Relaxed crystal structures

AgCdInS3 (C2221), relaxed in r2SCAN+rVV10:
{"group": "C222_1", "cell": {"a": 17.081, "b": 5.902, "c": 5.829}, "sites": [["Ag", "4a", 0.0842, 0, 0], ["In", "4a", 0.4186, 0, 0], ["Cd", "4a", 0.7472, 0, 0], ["S", "4b", 0, 0.7432, 0.25], ["S", "8c", 0.8351, 0.2532, 0.2393]]}
